Relaxed point defects in BeCN2 (P21/c)

Each is one defect in a periodic cell, named by the atoms that it adds and removes. Nearby atoms may have rearranged, and its site needn't be the most stable one. Unless it was free, the lattice is the bulk crystal's, which may come from another functional.

One interstitial Ne atom (Be32C32N64Ne), loosely relaxed in r2SCAN:
129
Lattice="-10.2059 0 0.2443 1.8497 8.5393 -5.5765 1.8497 -8.5393 -5.5765" pbc="T T T"
N -3.636 -0.825 -10.063
N 1.44 -0.817 -10.129
Be -3.854 0.811 -10.101
Be 1.221 0.808 -10.066
C 2.65 -1.33 -9.879
C -2.442 -1.334 -9.779
N 2.694 1.537 -9.769
N -2.408 1.554 -9.608
N -1.337 -0.587 -9.512
N -6.437 -0.594 -9.445
C -6.393 0.8 -9.384
C -1.295 0.798 -9.39
Be -4.961 -1.332 -9.089
Be 0.128 -1.33 -9.137
N -5.181 1.3 -9.14
N -0.098 1.287 -9.067
Be 0.109 2.943 -8.858
N 0.575 -5.539 -7.445
Be 0.325 -2.887 -7.4
Be -4.777 1.368 -7.352
Be 0.303 5.654 -7.367
N -4.587 -5.54 -7.306
Be -4.79 -2.902 -7.35
N -4.555 -1.277 -7.282
N 0.531 -1.266 -7.313
Be 0.308 1.353 -7.292
N -4.55 3.006 -7.279
C -3.366 -5.044 -7.243
N 0.528 2.985 -7.168
C 1.753 -5.019 -7.116
N -3.312 -3.66 -7.063
N 1.792 -3.637 -7.057
C 1.737 -0.762 -7.064
Be -0.848 -4.983 -6.967
C -3.362 -0.776 -6.984
N 1.783 0.623 -6.99
C -3.366 3.512 -6.957
C 1.733 3.513 -7.008
N 1.772 4.904 -6.99
N -3.315 0.612 -6.941
N -3.32 4.904 -6.925
C -2.211 -2.928 -6.756
N -2.255 -1.541 -6.728
C -2.215 1.366 -6.667
N -2.271 2.752 -6.67
C -2.213 5.658 -6.683
N -7.345 -5.765 -6.64
C -7.295 -2.893 -6.604
N -7.345 -1.507 -6.649
C -7.3 1.376 -6.595
N -7.346 2.766 -6.641
C -7.31 5.652 -6.594
N -1.017 -3.472 -6.462
N -1.029 0.845 -6.375
N -6.095 0.865 -6.384
N -6.105 5.145 -6.362
N -1.022 5.154 -6.385
Be -5.86 -5.037 -6.273
N -6.094 -3.398 -6.346
Be -5.875 -0.768 -6.302
Be -0.798 -0.785 -6.329
Be -5.879 3.513 -6.316
Be -0.808 3.519 -6.291
Ne -2.376 -5.697 -5.262
Be -5.704 0.792 -4.595
Be -0.616 0.781 -4.617
Be -5.706 5.073 -4.572
Be -0.615 5.083 -4.607
N -5.476 -5.103 -4.484
Be -5.718 -3.469 -4.52
Be -0.622 -3.513 -4.516
N -0.401 -0.852 -4.539
N -5.489 -0.836 -4.504
N -5.478 3.437 -4.507
N -0.384 3.447 -4.544
C 0.804 -1.358 -4.293
N -4.223 1.539 -4.281
C -4.273 2.929 -4.289
C 0.808 2.926 -4.299
N 0.85 5.82 -4.252
C 0.782 -5.592 -4.17
N -0.394 -5.072 -4.164
N 0.855 -2.739 -4.249
C -4.299 -1.343 -4.208
N 0.847 1.537 -4.249
N -4.237 5.818 -4.197
N -4.264 -2.724 -4.117
N -3.151 3.687 -4.089
C -4.334 -5.589 -4.014
N -3.185 -0.595 -3.983
C -3.13 0.79 -3.986
C -3.123 5.071 -3.972
N -8.259 -4.856 -3.888
N -8.285 -0.602 -3.87
N -8.279 3.675 -3.878
C -8.224 -3.488 -3.811
C -3.181 -3.467 -3.764
C -8.238 0.785 -3.838
C -8.235 5.068 -3.828
N -1.942 1.295 -3.671
Be -1.7 2.914 -3.678
N -7.025 -2.964 -3.554
N -1.967 -2.962 -3.566
Be -1.726 -1.339 -3.57
N -7.03 1.294 -3.621
Be -6.814 2.918 -3.56
N -7.031 5.57 -3.585
N -1.939 5.575 -3.631
Be -6.818 -5.603 -3.513
N -3.304 -4.826 -3.542
Be -6.811 -1.336 -3.51
Be -1.517 1.365 -1.887
Be -6.637 -2.896 -1.763
Be -6.65 1.364 -1.821
N -4.079 2.738 -1.78
N -6.419 -1.266 -1.698
N -1.322 -1.248 -1.742
C -0.115 -0.749 -1.503
N -5.168 0.632 -1.495
N -0.057 0.64 -1.469
C -5.224 -0.754 -1.439
C -4.037 1.371 -1.402
N -4.111 -1.49 -1.173
N -9.203 -1.499 -1.071
N -2.879 0.921 -0.951
C -9.144 1.386 -1.031
Be -2.649 -0.721 -0.777
N -7.939 0.878 -0.786
Be -7.73 -0.757 -0.712

One interstitial Ne atom (Be32C32N64Ne, charge +1, atomic moments summing to 0.7 μB), loosely relaxed in r2SCAN:
129
Lattice="-10.2059 0 0.2443 1.8497 8.5393 -5.5765 1.8497 -8.5393 -5.5765" pbc="T T T"
N -3.629 -0.82 -10.056
N 1.444 -0.817 -10.128
Be -3.84 0.809 -10.109
Be 1.21 0.79 -10.062
C 2.651 -1.335 -9.881
C -2.436 -1.33 -9.775
N 2.686 1.546 -9.789
N -2.394 1.556 -9.631
N -6.433 -0.589 -9.455
N -1.323 -0.58 -9.518
C -6.376 0.792 -9.409
C -1.283 0.803 -9.411
N -5.185 1.306 -9.161
Be -4.956 -1.334 -9.089
Be 0.133 -1.337 -9.142
N -0.083 1.301 -9.08
Be 0.074 2.958 -8.787
N 0.568 -5.54 -7.43
Be 0.329 -2.886 -7.412
Be 0.307 5.653 -7.364
N -4.599 -5.541 -7.29
Be -4.796 -2.9 -7.346
N -4.557 -1.275 -7.28
N 0.53 -1.267 -7.315
Be 0.312 1.346 -7.284
Be -4.776 1.368 -7.316
N -4.553 3.003 -7.275
C -3.381 -5.048 -7.234
N 0.529 2.984 -7.158
C 1.746 -5.019 -7.105
N -3.317 -3.657 -7.057
N 1.788 -3.637 -7.051
C 1.735 -0.766 -7.064
Be -0.865 -4.967 -7.046
C -3.366 -0.774 -6.983
N 1.786 0.622 -6.993
C -3.366 3.512 -6.951
C 1.736 3.513 -6.99
N 1.775 4.901 -6.988
N -3.315 0.612 -6.945
N -3.323 4.902 -6.921
C -2.223 -2.924 -6.756
N -7.347 -1.507 -6.652
N -2.257 -1.543 -6.735
C -2.214 1.367 -6.676
N -2.27 2.753 -6.672
C -2.213 5.658 -6.691
N -7.354 -5.766 -6.626
C -7.296 -2.893 -6.604
C -7.299 1.372 -6.59
N -7.346 2.766 -6.623
C -7.308 5.655 -6.592
N -1.018 -3.474 -6.458
N -1.028 0.846 -6.386
N -6.097 0.863 -6.379
N -6.106 5.144 -6.356
N -1.021 5.155 -6.397
Be -5.868 -5.038 -6.266
N -6.097 -3.399 -6.344
Be -5.877 -0.771 -6.297
Be -0.798 -0.782 -6.345
Be -5.877 3.512 -6.297
Be -0.811 3.521 -6.278
Ne -2.243 -5.641 -5.255
Be -0.661 -3.461 -4.657
N -0.404 -0.859 -4.551
Be -5.704 0.787 -4.583
Be -0.617 0.778 -4.621
Be -5.704 5.073 -4.56
Be -0.614 5.082 -4.606
N -5.481 -5.105 -4.473
Be -5.711 -3.473 -4.525
N -5.492 -0.841 -4.497
N -5.479 3.436 -4.499
N -0.383 3.448 -4.541
N 0.844 -2.748 -4.26
C 0.798 -1.356 -4.299
N -4.222 1.534 -4.278
C -4.277 2.924 -4.28
C 0.808 2.925 -4.291
N 0.851 5.821 -4.254
C 0.836 -5.622 -4.155
C -4.299 -1.344 -4.206
N 0.845 1.536 -4.247
N -4.232 5.822 -4.193
N -0.37 -5.049 -4.135
N -4.261 -2.728 -4.116
N -3.154 3.685 -4.083
C -4.333 -5.591 -4.02
N -3.182 -0.603 -3.986
C -3.128 0.783 -3.991
C -3.12 5.07 -3.975
N -8.294 -0.606 -3.867
N -8.281 3.678 -3.869
N -8.263 -4.867 -3.837
C -8.233 -3.468 -3.809
C -3.181 -3.472 -3.773
C -8.242 0.785 -3.836
C -8.231 5.07 -3.827
N -1.94 1.291 -3.68
Be -1.702 2.906 -3.701
N -3.304 -4.83 -3.551
N -7.04 -2.961 -3.574
N -1.954 -2.98 -3.595
Be -1.719 -1.342 -3.573
N -7.035 1.291 -3.617
Be -6.819 2.915 -3.561
N -7.03 5.573 -3.583
N -1.936 5.574 -3.633
Be -6.792 -5.604 -3.475
Be -6.814 -1.329 -3.504
Be -1.524 1.362 -1.889
N -1.326 -1.253 -1.753
Be -6.658 1.364 -1.813
N -4.099 2.736 -1.78
Be -6.634 -2.893 -1.72
N -6.426 -1.269 -1.699
C -0.122 -0.752 -1.504
N -5.18 0.63 -1.489
N -0.064 0.637 -1.466
C -5.229 -0.754 -1.437
C -4.044 1.365 -1.408
N -4.116 -1.491 -1.177
N -9.207 -1.499 -1.067
N -2.885 0.915 -0.966
C -9.151 1.384 -1.027
Be -2.655 -0.722 -0.79
N -7.947 0.878 -0.784
Be -7.735 -0.756 -0.712
